Relaxed crystal structures

ZnGe(SO4)3 (R3c), relaxed in r2SCAN:
{"group": "R3c", "cell": {"a": 7.963, "c": 23.209}, "sites": [["Zn", "6a", 0, 0, 0.0047], ["Ge", "6a", 0, 0, 0.1988], ["S", "18b", 0.0545, 0.3668, 0.2712], ["O", "18b", 0.0791, 0.2276, 0.5623], ["O", "18b", 0.0938, 0.2137, 0.2485], ["O", "18b", 0.0953, 0.478, 0.6231], ["O", "18b", 0.1925, 0.4379, 0.3225]]}

Zn2OS (I-42d), relaxed in r2SCAN:
{"group": "I-42d", "cell": {"a": 4.958, "c": 9.901}, "sites": [["Zn", "8d", 0.1943, 0.25, 0.125], ["O", "4a", 0, 0, 0], ["S", "4b", 0, 0, 0.5]]}

ZnS (P63mc), relaxed in r2SCAN:
{"group": "P6_3mc", "cell": {"a": 3.809, "c": 12.466}, "sites": [["Zn", "2a", 0, 0, 0], ["Zn", "2b", "1/3", "2/3", 0.2499], ["S", "2a", 0, 0, 0.1871], ["S", "2b", "1/3", "2/3", 0.4375]]}
